Relaxed structures from a DFT study of (2,4-dimethylpentadienyl)(ethylcyclopentadienyl)ruthenium adsorbed on bare Co(0001)

They can include metastable forms and reference structures, such as a clean host or a free molecule. Learned potentials proposed many of the starting structures, and made any amorphous part.

A slab (C14Co112H20Ru, net moment 200.3 μB), relaxed in r2SCAN+rVV10 with the first 56 atoms held:
147
Lattice="13.0347 0 0 -6.5174 11.2884 0 0 0 30" pbc="T T F"
Co 3.724 0.537 5
Co 10.242 0.537 5
Co -0.466 1.344 5
Co 6.052 1.344 5
Co 1.862 2.15 5
Co 8.38 2.15 5
Co 4.19 2.957 5
Co 10.707 2.957 5
Co 0 3.763 5
Co 6.517 3.763 5
Co 2.328 4.569 5
Co 8.845 4.569 5
Co -1.862 5.375 5
Co 4.655 5.375 5
Co 0.466 6.182 5
Co 6.983 6.182 5
Co -3.724 6.988 5
Co 2.793 6.988 5
Co -1.397 7.794 5
Co 5.121 7.794 5
Co 0.931 8.601 5
Co 7.448 8.601 5
Co -3.259 9.407 5
Co 3.259 9.407 5
Co -0.931 10.213 5
Co 5.586 10.213 5
Co -5.121 11.02 5
Co 1.397 11.02 5
Co 5.121 0.269 7.001
Co 11.638 0.269 7.001
Co 0.931 1.075 7.001
Co 7.448 1.075 7.001
Co 3.259 1.881 7.001
Co 9.776 1.881 7.001
Co -0.931 2.688 7.001
Co 5.586 2.688 7.001
Co 1.397 3.494 7.001
Co 7.914 3.494 7.001
Co 3.724 4.3 7.001
Co 10.242 4.3 7.001
Co -0.466 5.107 7.001
Co 6.052 5.107 7.001
Co 1.862 5.913 7.001
Co 8.38 5.913 7.001
Co -2.328 6.719 7.001
Co 4.19 6.719 7.001
Co 0 7.526 7.001
Co 6.517 7.526 7.001
Co -4.19 8.332 7.001
Co 2.328 8.332 7.001
Co -1.862 9.138 7.001
Co 4.655 9.138 7.001
Co 0.466 9.945 7.001
Co 6.983 9.945 7.001
Co -3.724 10.751 7.001
Co 2.793 10.751 7.001
Co 3.729 0.539 9.05
Co 6.066 1.349 9.046
Co 8.391 2.155 9.048
Co 4.199 2.962 9.046
Co 2.803 6.998 9.05
Co 5.596 10.22 9.049
Co 10.246 0.541 9.061
Co -0.46 1.349 9.055
Co 1.871 2.162 9.053
Co 10.716 2.96 9.052
Co 0.007 3.766 9.052
Co 6.526 3.785 9.068
Co 2.339 4.581 9.054
Co 8.855 4.591 9.051
Co -1.859 5.397 9.057
Co 4.683 5.384 9.069
Co 0.478 6.189 9.054
Co 6.992 6.183 9.105
Co -3.731 7.016 9.147
Co -1.403 7.798 9.078
Co 5.146 7.805 9.06
Co 0.94 8.606 9.057
Co 7.472 8.602 9.12
Co -3.267 9.397 9.106
Co 3.267 9.413 9.058
Co -0.932 10.207 9.058
Co -5.107 11.027 9.056
Co 1.404 11.021 9.061
Co 5.151 0.292 10.95
Co 7.942 3.474 10.947
Co 11.631 0.285 10.978
Co 0.937 1.102 10.964
Co 7.463 1.069 10.985
Co 3.267 1.896 10.966
Co 9.784 1.878 10.989
Co -0.92 2.689 10.987
Co 5.592 2.677 10.957
Co 1.407 3.501 10.984
Co 3.721 4.304 10.962
Co 10.247 4.274 10.951
Co -0.441 5.096 10.957
Co 1.872 5.915 10.984
Co -2.317 6.688 11.037
Co 4.178 6.741 10.951
Co 0.019 7.529 10.971
Co 6.532 7.536 11.042
Co 2.337 8.339 10.988
Co -1.854 9.134 11.023
Co 4.657 9.139 10.974
Co 0.469 9.942 10.978
Co 6.955 9.992 10.973
Co -3.71 10.783 11.004
Co 2.798 10.752 10.991
Co 6.064 5.102 11.071
Co 8.395 5.897 11.08
Co -4.246 8.361 11.269
H 5.557 4.67 12.63
C -3.26 9.58 12.707
H -2.135 7.119 12.762
H -3.358 10.7 12.835
H -2.222 9.353 13.033
H -5.669 10.565 13.108
C 6.295 5.282 13.261
H -2.279 5.416 13.435
C -2.743 6.397 13.37
Ru 8.096 6.612 13.618
C -4.274 8.968 13.605
H 5.093 7.135 13.651
H 7.759 3.681 13.833
C -5.434 9.888 13.941
C 5.861 6.449 13.985
C 7.274 4.616 14.076
H 6.69 9.345 14.183
C -3.093 6.954 14.644
C -3.905 8.12 14.702
H -5.163 10.532 14.788
C 6.512 6.478 15.243
C 7.399 5.353 15.284
H -4.324 8.364 15.677
H -2.608 5.191 15.777
C -2.633 6.275 15.899
H 8.036 5.088 16.113
H -1.609 6.599 16.11
H 6.395 8.451 16.063
C 6.183 7.422 16.362
H 5.098 7.38 16.505
H -3.246 6.527 16.765
H 7.959 7.209 17.603
C 6.875 7.111 17.682
H 6.656 6.094 18.013
H 6.537 7.796 18.459

A slab (C14Co112H20Ru, net moment 200.2 μB), relaxed in r2SCAN+rVV10 with the first 56 atoms held:
147
Lattice="13.0347 0 0 -6.5174 11.2884 0 0 0 30" pbc="T T F"
Co 3.724 0.537 5
Co 10.242 0.537 5
Co -0.466 1.344 5
Co 6.052 1.344 5
Co 1.862 2.15 5
Co 8.38 2.15 5
Co 4.19 2.957 5
Co 10.707 2.957 5
Co 0 3.763 5
Co 6.517 3.763 5
Co 2.328 4.569 5
Co 8.845 4.569 5
Co -1.862 5.375 5
Co 4.655 5.375 5
Co 0.466 6.182 5
Co 6.983 6.182 5
Co -3.724 6.988 5
Co 2.793 6.988 5
Co -1.397 7.794 5
Co 5.121 7.794 5
Co 0.931 8.601 5
Co 7.448 8.601 5
Co -3.259 9.407 5
Co 3.259 9.407 5
Co -0.931 10.213 5
Co 5.586 10.213 5
Co -5.121 11.02 5
Co 1.397 11.02 5
Co 5.121 0.269 7.001
Co 11.638 0.269 7.001
Co 0.931 1.075 7.001
Co 7.448 1.075 7.001
Co 3.259 1.881 7.001
Co 9.776 1.881 7.001
Co -0.931 2.688 7.001
Co 5.586 2.688 7.001
Co 1.397 3.494 7.001
Co 7.914 3.494 7.001
Co 3.724 4.3 7.001
Co 10.242 4.3 7.001
Co -0.466 5.107 7.001
Co 6.052 5.107 7.001
Co 1.862 5.913 7.001
Co 8.38 5.913 7.001
Co -2.328 6.719 7.001
Co 4.19 6.719 7.001
Co 0 7.526 7.001
Co 6.517 7.526 7.001
Co -4.19 8.332 7.001
Co 2.328 8.332 7.001
Co -1.862 9.138 7.001
Co 4.655 9.138 7.001
Co 0.466 9.945 7.001
Co 6.983 9.945 7.001
Co -3.724 10.751 7.001
Co 2.793 10.751 7.001
Co 8.385 2.163 9.043
Co 4.204 2.971 9.022
Co 10.723 2.962 9.043
Co -1.391 7.804 9.048
Co 1.409 11.027 9.043
Co 3.732 0.533 9.069
Co 10.261 0.542 9.059
Co 6.046 1.343 9.071
Co -0.445 1.354 9.089
Co 1.854 2.162 9.101
Co 0.032 3.77 9.112
Co 6.527 3.779 9.051
Co 2.313 4.547 9.098
Co 8.85 4.583 9.051
Co -1.845 5.383 9.059
Co 4.655 5.382 9.059
Co 0.467 6.184 9.066
Co 6.987 6.194 9.058
Co -3.72 6.997 9.053
Co 2.795 6.986 9.056
Co 5.125 7.798 9.059
Co 0.934 8.604 9.05
Co 7.446 8.622 9.066
Co -3.26 9.414 9.062
Co 3.26 9.411 9.053
Co -0.931 10.235 9.072
Co 5.591 10.224 9.084
Co -5.107 11.028 9.097
Co 7.475 1.088 10.948
Co 5.603 2.724 10.947
Co 10.21 4.319 10.945
Co 11.645 0.298 11.027
Co 3.287 1.935 10.959
Co 9.77 1.887 10.957
Co -0.948 2.716 10.986
Co 7.915 3.506 10.98
Co 3.723 4.301 10.978
Co -0.463 5.13 11.037
Co 6.057 5.127 10.983
Co 1.881 5.915 10.979
Co 8.377 5.932 10.986
Co -2.328 6.727 10.971
Co 4.191 6.712 10.987
Co 0.006 7.53 10.976
Co 6.518 7.532 10.985
Co -4.196 8.341 10.972
Co 2.325 8.332 10.98
Co -1.859 9.12 10.961
Co 4.626 9.112 10.967
Co 0.484 9.94 10.956
Co 6.969 9.946 11.043
Co -3.69 10.747 11.044
Co 2.802 10.756 10.974
Co 5.129 0.277 11.079
Co 0.975 1.008 11.095
Co 1.417 3.44 11.327
C 0.013 0.165 12.674
C -0.205 3.719 12.696
H 5.862 0.08 12.781
H 11.942 0.332 12.891
H -1.037 2.99 12.876
H -0.573 4.745 12.945
H 6.634 10.341 12.852
Ru 2.882 1.201 13.224
H -2.599 9.123 13.305
C 5.049 0.513 13.408
H 5.594 2.688 13.444
C 0.997 3.393 13.434
H 1.484 5.493 13.631
C 0.818 0.743 13.814
C 5.024 1.866 13.859
C 1.167 2.111 14.104
H 2.78 4.415 14.136
C 1.698 4.543 14.126
H -0.228 9.167 14.104
C -2.363 9.51 14.307
C -2.306 11 14.27
H -1.115 7.809 14.79
C -1.044 8.899 14.781
H -5.456 10.151 14.882
C 4.135 1.932 14.955
H -3.187 9.194 14.953
C -5.891 11.142 15.037
C 3.676 0.61 15.23
H 1.408 2.257 15.158
H 1.347 4.613 15.165
H 6.069 11 15.202
H 3.886 2.82 15.515
H -0.783 9.24 15.785
H 1.039 0.283 15.948
H 3.028 0.326 16.043

A slab (C14Co112H20Ru, net moment 200.5 μB), relaxed in r2SCAN+rVV10 with the first 56 atoms held:
147
Lattice="13.0347 0 0 -6.5174 11.2884 0 0 0 30" pbc="T T F"
Co 3.724 0.537 5
Co 10.242 0.537 5
Co -0.466 1.344 5
Co 6.052 1.344 5
Co 1.862 2.15 5
Co 8.38 2.15 5
Co 4.19 2.957 5
Co 10.707 2.957 5
Co 0 3.763 5
Co 6.517 3.763 5
Co 2.328 4.569 5
Co 8.845 4.569 5
Co -1.862 5.375 5
Co 4.655 5.375 5
Co 0.466 6.182 5
Co 6.983 6.182 5
Co -3.724 6.988 5
Co 2.793 6.988 5
Co -1.397 7.794 5
Co 5.121 7.794 5
Co 0.931 8.601 5
Co 7.448 8.601 5
Co -3.259 9.407 5
Co 3.259 9.407 5
Co -0.931 10.213 5
Co 5.586 10.213 5
Co -5.121 11.02 5
Co 1.397 11.02 5
Co 5.121 0.269 7.001
Co 11.638 0.269 7.001
Co 0.931 1.075 7.001
Co 7.448 1.075 7.001
Co 3.259 1.881 7.001
Co 9.776 1.881 7.001
Co -0.931 2.688 7.001
Co 5.586 2.688 7.001
Co 1.397 3.494 7.001
Co 7.914 3.494 7.001
Co 3.724 4.3 7.001
Co 10.242 4.3 7.001
Co -0.466 5.107 7.001
Co 6.052 5.107 7.001
Co 1.862 5.913 7.001
Co 8.38 5.913 7.001
Co -2.328 6.719 7.001
Co 4.19 6.719 7.001
Co 0 7.526 7.001
Co 6.517 7.526 7.001
Co -4.19 8.332 7.001
Co 2.328 8.332 7.001
Co -1.862 9.138 7.001
Co 4.655 9.138 7.001
Co 0.466 9.945 7.001
Co 6.983 9.945 7.001
Co -3.724 10.751 7.001
Co 2.793 10.751 7.001
Co 6.986 6.187 9.045
Co -3.719 6.998 9.042
Co -1.384 7.811 9.047
Co 0.939 8.607 9.049
Co 7.457 8.61 9.046
Co 5.585 10.206 9.046
Co -5.114 11.035 9.044
Co 3.736 0.547 9.058
Co 10.238 0.543 9.08
Co -0.47 1.382 9.082
Co 6.072 1.351 9.067
Co 1.872 2.157 9.058
Co 8.396 2.159 9.093
Co 10.723 2.943 9.131
Co 4.198 2.964 9.056
Co -0.013 3.75 9.12
Co 6.535 3.767 9.066
Co 2.326 4.571 9.056
Co 8.856 4.568 9.053
Co -1.854 5.381 9.062
Co 4.662 5.377 9.052
Co 0.461 6.172 9.063
Co 2.794 6.988 9.052
Co 5.116 7.811 9.068
Co -3.25 9.42 9.057
Co 3.269 9.417 9.084
Co -0.921 10.226 9.058
Co 1.409 11.032 9.08
Co -2.334 6.782 10.944
Co 11.676 0.248 10.963
Co 5.129 0.275 10.984
Co 0.931 1.089 10.983
Co 7.436 1.068 11.038
Co 3.264 1.878 10.984
Co 5.569 2.703 10.966
Co 1.42 3.487 10.987
Co 7.943 3.53 11.022
Co 3.727 4.308 10.983
Co 10.246 4.344 10.981
Co -0.464 5.095 11.038
Co 6.06 5.112 10.978
Co 1.858 5.909 10.979
Co 8.377 5.942 10.96
Co 4.19 6.706 10.961
Co -0.002 7.524 10.972
Co 6.531 7.52 10.953
Co -4.187 8.348 10.975
Co 2.312 8.314 10.965
Co 4.669 9.146 11.047
Co -1.857 9.157 10.982
Co 0.467 9.945 10.975
Co 7.016 9.957 10.951
Co 2.8 10.726 11.046
Co -3.709 10.763 10.979
Co 9.755 1.831 11.101
Co -0.982 2.648 11.324
C 8.498 2.234 12.673
C -1.546 4.171 12.666
H -2.602 4.531 12.831
H 4.871 8.476 12.791
H 7.592 1.587 12.854
H 8.08 3.271 12.887
H -0.844 5.009 12.921
Ru 10.892 0.334 13.259
H 1.967 9.036 13.314
C 4.848 9.385 13.43
C -1.252 2.995 13.464
H 7.005 9.99 13.457
H 0.804 3.639 13.658
C 9.399 1.841 13.823
C 6.009 10.079 13.876
C 10.742 2.25 14.149
H 0.528 1.991 14.206
C 0.09 2.987 14.167
H 3.176 7.011 14.151
C 2.413 9.037 14.32
C 3.736 9.724 14.284
H 1.551 7.116 14.823
C 2.532 7.594 14.814
H 7.894 0.661 14.858
C 8.518 1.54 15.03
H 1.726 9.603 14.955
C 5.631 10.884 14.976
H 10.969 2.132 15.209
H 7.842 2.388 15.19
H -0.033 3.352 15.196
C 4.254 10.634 15.247
H 12.799 0.244 15.541
H 2.95 7.551 15.822
H 9.083 1.401 15.95
H 3.687 11.056 16.06

A slab (C14Co112H20Ru, net moment 200 μB), relaxed in r2SCAN+rVV10 with the first 56 atoms held:
147
Lattice="13.0347 0 0 -6.5174 11.2884 0 0 0 30" pbc="T T F"
Co 3.724 0.537 5
Co 10.242 0.537 5
Co -0.466 1.344 5
Co 6.052 1.344 5
Co 1.862 2.15 5
Co 8.38 2.15 5
Co 4.19 2.957 5
Co 10.707 2.957 5
Co 0 3.763 5
Co 6.517 3.763 5
Co 2.328 4.569 5
Co 8.845 4.569 5
Co -1.862 5.375 5
Co 4.655 5.375 5
Co 0.466 6.182 5
Co 6.983 6.182 5
Co -3.724 6.988 5
Co 2.793 6.988 5
Co -1.397 7.794 5
Co 5.121 7.794 5
Co 0.931 8.601 5
Co 7.448 8.601 5
Co -3.259 9.407 5
Co 3.259 9.407 5
Co -0.931 10.213 5
Co 5.586 10.213 5
Co -5.121 11.02 5
Co 1.397 11.02 5
Co 5.121 0.269 7.001
Co 11.638 0.269 7.001
Co 0.931 1.075 7.001
Co 7.448 1.075 7.001
Co 3.259 1.881 7.001
Co 9.776 1.881 7.001
Co -0.931 2.688 7.001
Co 5.586 2.688 7.001
Co 1.397 3.494 7.001
Co 7.914 3.494 7.001
Co 3.724 4.3 7.001
Co 10.242 4.3 7.001
Co -0.466 5.107 7.001
Co 6.052 5.107 7.001
Co 1.862 5.913 7.001
Co 8.38 5.913 7.001
Co -2.328 6.719 7.001
Co 4.19 6.719 7.001
Co 0 7.526 7.001
Co 6.517 7.526 7.001
Co -4.19 8.332 7.001
Co 2.328 8.332 7.001
Co -1.862 9.138 7.001
Co 4.655 9.138 7.001
Co 0.466 9.945 7.001
Co 6.983 9.945 7.001
Co -3.724 10.751 7.001
Co 2.793 10.751 7.001
Co 3.733 0.546 9.058
Co 10.248 0.543 9.062
Co -0.46 1.35 9.063
Co 6.059 1.351 9.065
Co 1.869 2.158 9.063
Co 8.386 2.155 9.057
Co 4.196 2.964 9.064
Co 10.714 2.962 9.055
Co 0.008 3.768 9.058
Co 6.521 3.766 9.058
Co 2.335 4.575 9.063
Co 8.848 4.581 9.067
Co -1.858 5.39 9.072
Co 4.659 5.383 9.058
Co 0.476 6.187 9.059
Co 6.995 6.186 9.066
Co -3.716 6.998 9.114
Co 2.799 6.996 9.062
Co -1.394 7.793 9.07
Co 5.126 7.802 9.055
Co 0.938 8.61 9.058
Co 7.463 8.607 9.072
Co -3.26 9.409 9.07
Co 3.263 9.415 9.063
Co -0.923 10.222 9.054
Co 5.591 10.221 9.057
Co -5.116 11.031 9.059
Co 1.404 11.027 9.064
Co 5.126 0.276 10.989
Co 11.638 0.276 10.99
Co 0.934 1.084 10.989
Co 7.452 1.076 10.991
Co 3.262 1.891 10.99
Co 9.778 1.878 10.982
Co -0.924 2.688 10.985
Co 5.587 2.688 10.992
Co 1.404 3.497 10.991
Co 7.908 3.482 10.975
Co 3.726 4.303 10.991
Co 10.249 4.286 10.969
Co -0.445 5.101 10.977
Co 6.042 5.099 10.975
Co 1.87 5.916 10.989
Co 8.367 5.898 11.022
Co -2.302 6.716 11.049
Co 4.187 6.721 10.982
Co 0.023 7.535 10.974
Co 6.503 7.532 10.968
Co 2.336 8.337 10.99
Co 4.653 9.146 10.982
Co -1.846 9.157 10.964
Co 0.473 9.95 10.988
Co 6.974 9.966 10.976
Co -3.718 10.776 10.973
Co 2.796 10.755 10.992
Co -4.197 8.359 11.05
H -2.28 7.319 12.989
H -3.6 8.485 12.988
H 10.231 3.548 13.432
H 5.744 7.434 13.416
C -4.397 8.412 13.743
C -2.261 6.535 13.762
C 8.353 5.932 13.925
C 7.816 7.261 13.947
C 9.738 5.569 13.956
H -1.252 6.21 13.998
H -4.852 9.373 13.963
H 7.653 5.139 14.172
C 10.084 4.159 14.337
C 6.372 7.426 14.321
H 6.212 8.38 14.825
H 9.298 3.687 14.928
H -2.01 4.13 14.89
H 6.018 6.614 14.959
Ru -3.574 7.197 15.342
H 7.318 4.824 16.52
H -1.402 8.784 16.463
C -2.267 8.215 16.762
H -3.901 9.736 16.759
C -3.587 8.72 16.942
H -1.467 6.136 17.038
C -2.307 6.814 17.07
C -3.642 6.459 17.444
C 8.605 7.651 17.359
H 9.609 4.355 17.48
C 7.496 4.779 17.596
H 7.547 7.727 17.558
H 7.24 3.779 17.945
C 8.948 5.11 17.915
H 6.811 5.481 18.076
H 9.102 5.057 19

A slab (C14Co112H20Ru, net moment 201.2 μB), relaxed in r2SCAN+rVV10 with the first 56 atoms held:
147
Lattice="13.0347 0 0 -6.5174 11.2884 0 0 0 30" pbc="T T F"
Co 3.724 0.537 5
Co 10.242 0.537 5
Co -0.466 1.344 5
Co 6.052 1.344 5
Co 1.862 2.15 5
Co 8.38 2.15 5
Co 4.19 2.957 5
Co 10.707 2.957 5
Co 0 3.763 5
Co 6.517 3.763 5
Co 2.328 4.569 5
Co 8.845 4.569 5
Co -1.862 5.375 5
Co 4.655 5.375 5
Co 0.466 6.182 5
Co 6.983 6.182 5
Co -3.724 6.988 5
Co 2.793 6.988 5
Co -1.397 7.794 5
Co 5.121 7.794 5
Co 0.931 8.601 5
Co 7.448 8.601 5
Co -3.259 9.407 5
Co 3.259 9.407 5
Co -0.931 10.213 5
Co 5.586 10.213 5
Co -5.121 11.02 5
Co 1.397 11.02 5
Co 5.121 0.269 7.001
Co 11.638 0.269 7.001
Co 0.931 1.075 7.001
Co 7.448 1.075 7.001
Co 3.259 1.881 7.001
Co 9.776 1.881 7.001
Co -0.931 2.688 7.001
Co 5.586 2.688 7.001
Co 1.397 3.494 7.001
Co 7.914 3.494 7.001
Co 3.724 4.3 7.001
Co 10.242 4.3 7.001
Co -0.466 5.107 7.001
Co 6.052 5.107 7.001
Co 1.862 5.913 7.001
Co 8.38 5.913 7.001
Co -2.328 6.719 7.001
Co 4.19 6.719 7.001
Co 0 7.526 7.001
Co 6.517 7.526 7.001
Co -4.19 8.332 7.001
Co 2.328 8.332 7.001
Co -1.862 9.138 7.001
Co 4.655 9.138 7.001
Co 0.466 9.945 7.001
Co 6.983 9.945 7.001
Co -3.724 10.751 7.001
Co 2.793 10.751 7.001
Co 2.337 4.574 9.044
Co 4.658 5.385 9.046
Co 0.466 6.183 9.047
Co -3.721 6.993 9.046
Co 5.127 7.817 9.041
Co 7.464 8.604 9.042
Co -5.103 11.031 9.046
Co 3.74 0.544 9.063
Co 10.231 0.523 9.103
Co -0.466 1.341 9.053
Co 6.055 1.337 9.068
Co 1.873 2.158 9.056
Co 8.382 2.158 9.05
Co 4.191 2.964 9.06
Co 10.713 2.957 9.051
Co 0.006 3.765 9.054
Co 6.517 3.768 9.053
Co 8.85 4.575 9.06
Co -1.859 5.379 9.05
Co 6.988 6.185 9.055
Co 2.782 7.022 9.087
Co -1.393 7.814 9.061
Co 0.948 8.604 9.078
Co -3.238 9.423 9.082
Co -0.911 10.224 9.075
Co 5.585 10.22 9.065
Co 1.435 11.018 9.097
Co 3.232 9.403 9.188
Co 4.213 6.722 10.937
Co 7.044 9.938 10.937
Co 11.644 0.28 11.016
Co 0.921 1.094 10.966
Co 7.466 1.088 10.962
Co 3.26 1.905 11.012
Co 9.771 1.92 10.976
Co -0.926 2.697 10.971
Co 5.598 2.705 10.966
Co 1.395 3.49 10.976
Co 7.909 3.509 10.98
Co 3.729 4.303 10.976
Co 10.244 4.309 10.979
Co -0.474 5.105 10.98
Co 6.058 5.116 10.98
Co 1.862 5.873 10.957
Co 8.386 5.915 10.983
Co -2.333 6.716 10.954
Co 0.01 7.485 10.96
Co 6.531 7.526 10.964
Co -4.171 8.333 10.972
Co -1.856 9.141 11.049
Co 4.707 9.155 11.02
Co 0.497 9.932 11.015
Co -3.751 10.766 11.015
Co 5.1 0.28 11.067
Co 2.313 8.28 11.305
Co 2.818 10.745 11.298
H 3.641 0.599 12.046
C -0.753 9.936 12.684
C 4.398 10.543 12.707
H 3.518 7.931 12.771
H 11.743 0.009 12.869
H 4.858 9.56 12.964
H 10.124 1.703 13.227
H 6.183 0.805 13.259
H -0.973 7.759 13.309
C 2.623 7.904 13.457
Ru 1.251 9.618 13.544
H 2.257 6.887 13.577
C -0.755 8.783 13.591
C -0.427 11.056 13.566
C 3.302 10.876 13.654
C 9.716 1.059 14.016
H 8.689 1.375 14.194
C 2.739 8.61 14.707
C 2.964 10.013 14.751
H 10.305 1.262 14.92
C -0.457 9.209 14.912
C -0.268 10.622 14.906
H 2.8 10.489 15.716
H 1.77 7.059 15.84
H -0.391 8.565 15.777
H 7.261 0.948 15.853
C 2.507 7.851 15.982
C 6.455 0.245 16.078
H 5.551 0.857 16.167
H 3.442 7.374 16.29
H 2.18 8.5 16.796
H 1.117 10.241 17.366
C 0.2 10.831 17.401
H -0.619 10.16 17.663
H 6.821 0.271 18.206

The free adsorbate (C14H20Ru), relaxed in r2SCAN+rVV10:
35
C14H20Ru
Ru 0.387 0.299 -0.774
C -0.131 -1.592 -1.723
C 0.122 -1.894 -0.349
C -0.852 -2.522 0.598
C -0.632 -2.151 2.059
C 1.482 -1.548 -0.088
C 2.058 -1.043 -1.286
C 1.068 -1.072 -2.315
H -1.07 -1.753 -2.233
H -1.865 -2.246 0.29
H -0.792 -3.612 0.489
H -0.667 -1.067 2.188
H 0.339 -2.497 2.415
H -1.396 -2.601 2.695
H 1.988 -1.636 0.861
H 3.07 -0.685 -1.398
H 1.208 -0.793 -3.347
C -1.068 1.59 -1.7
C -1.421 1.383 -0.33
C -2.733 0.745 0.039
C -0.486 1.641 0.715
C 0.905 1.922 0.549
C 1.797 1.789 1.754
C 1.459 2.179 -0.741
H -1.753 1.147 -2.419
H -0.649 2.528 -2.036
H -3.059 0.063 -0.748
H -3.508 1.51 0.146
H -2.673 0.19 0.977
H -0.801 1.366 1.719
H 1.942 2.765 2.227
H 2.781 1.424 1.458
H 1.383 1.108 2.499
H 1.026 2.911 -1.408
H 2.545 2.153 -0.784

A slab (C14Co112H20Ru, net moment 184.6 μB), relaxed in rev-vdW-DF2 with the first 56 atoms held:
147
Lattice="13.0856 0 0 -6.5428 11.3324 0 0 0 30.117" pbc="T T F"
Co 3.738 0.539 5.019
Co 10.282 0.539 5.019
Co -0.468 1.349 5.019
Co 6.076 1.349 5.019
Co 1.869 2.158 5.019
Co 8.413 2.158 5.019
Co 4.206 2.969 5.019
Co 10.749 2.969 5.019
Co 0 3.778 5.019
Co 6.542 3.778 5.019
Co 2.337 4.587 5.019
Co 8.879 4.587 5.019
Co -1.869 5.396 5.019
Co 4.673 5.396 5.019
Co 0.468 6.206 5.019
Co 7.01 6.206 5.019
Co -3.739 7.015 5.019
Co 2.804 7.015 5.019
Co -1.402 7.824 5.019
Co 5.141 7.824 5.019
Co 0.935 8.634 5.019
Co 7.477 8.634 5.019
Co -3.272 9.444 5.019
Co 3.272 9.444 5.019
Co -0.935 10.253 5.019
Co 5.608 10.253 5.019
Co -5.141 11.063 5.019
Co 1.402 11.063 5.019
Co 5.141 0.27 7.028
Co 11.683 0.27 7.028
Co 0.935 1.079 7.028
Co 7.477 1.079 7.028
Co 3.272 1.888 7.028
Co 9.814 1.888 7.028
Co -0.935 2.698 7.028
Co 5.608 2.698 7.028
Co 1.402 3.508 7.028
Co 7.945 3.508 7.028
Co 3.738 4.317 7.028
Co 10.282 4.317 7.028
Co -0.468 5.127 7.028
Co 6.076 5.127 7.028
Co 1.869 5.936 7.028
Co 8.413 5.936 7.028
Co -2.337 6.745 7.028
Co 4.206 6.745 7.028
Co 0 7.555 7.028
Co 6.542 7.555 7.028
Co -4.206 8.364 7.028
Co 2.337 8.364 7.028
Co -1.869 9.174 7.028
Co 4.673 9.174 7.028
Co 0.468 9.984 7.028
Co 7.01 9.984 7.028
Co -3.739 10.793 7.028
Co 2.804 10.793 7.028
Co 3.745 0.542 9.07
Co 10.291 0.53 9.086
Co 6.087 1.348 9.074
Co -0.473 1.377 9.065
Co 1.878 2.162 9.065
Co 8.425 2.153 9.087
Co 4.215 2.969 9.066
Co 10.754 2.956 9.1
Co -0.008 3.77 9.095
Co 6.562 3.776 9.076
Co 2.341 4.588 9.065
Co 8.886 4.585 9.067
Co -1.864 5.397 9.072
Co 4.684 5.394 9.064
Co 0.466 6.199 9.068
Co 7.011 6.207 9.062
Co -3.741 7.021 9.059
Co 2.806 7.015 9.059
Co -1.399 7.832 9.061
Co 5.138 7.842 9.085
Co 0.938 8.636 9.06
Co 7.481 8.641 9.063
Co 3.289 9.446 9.094
Co -3.27 9.451 9.07
Co 5.595 10.247 9.089
Co -0.932 10.257 9.07
Co -5.142 11.07 9.064
Co 1.408 11.068 9.071
Co 5.143 0.271 11.013
Co 11.745 0.291 11.041
Co 0.946 1.085 10.993
Co 3.283 1.885 11.01
Co 5.588 2.708 10.998
Co 1.434 3.504 10.995
Co 7.975 3.522 11.038
Co 3.747 4.321 11.012
Co 10.286 4.358 11.006
Co -0.454 5.145 11.042
Co 6.084 5.127 11.009
Co 1.874 5.931 11.001
Co 8.407 5.96 10.997
Co 4.208 6.723 10.985
Co -2.352 6.796 10.984
Co 6.561 7.546 10.99
Co -0.013 7.559 10.998
Co 2.311 8.341 10.989
Co -4.206 8.379 11.013
Co -1.871 9.19 11.015
Co 0.459 9.98 11
Co 7.034 9.989 10.997
Co -3.734 10.803 11.017
Co 7.467 1.066 11.051
Co 9.804 1.816 11.08
Co 4.667 9.186 11.137
Co 2.775 10.75 11.057
Co -0.962 2.693 11.158
C 8.576 2.155 12.638
C -1.474 4.074 12.63
H 7.635 1.54 12.847
H 4.852 8.213 12.84
H 8.208 3.227 12.858
H -2.527 4.415 12.88
H -0.753 4.891 12.937
C -1.138 2.779 13.219
H 1.863 8.465 13.16
Ru 4.121 11.279 13.185
H 0.967 3.331 13.441
C 4.685 9.122 13.47
H 6.785 9.925 13.687
C 9.502 1.733 13.761
H 0.607 1.641 13.867
C 10.918 1.977 13.914
C 0.215 2.669 13.903
C 5.748 9.924 14.021
C 2.212 8.57 14.211
H 3.123 6.587 14.261
C 3.483 9.352 14.258
H 1.415 9.131 14.727
H 1.418 6.62 14.759
C 2.37 7.169 14.815
H 7.906 0.894 15
H 11.211 1.875 14.968
H 0.119 2.963 14.968
C 8.703 1.652 15.06
C 5.206 10.663 15.102
H 8.214 2.627 15.241
C 3.833 10.298 15.256
H 12.295 0.041 15.716
H 9.336 1.437 15.931
H 2.682 7.22 15.87
H 3.154 10.669 16.018
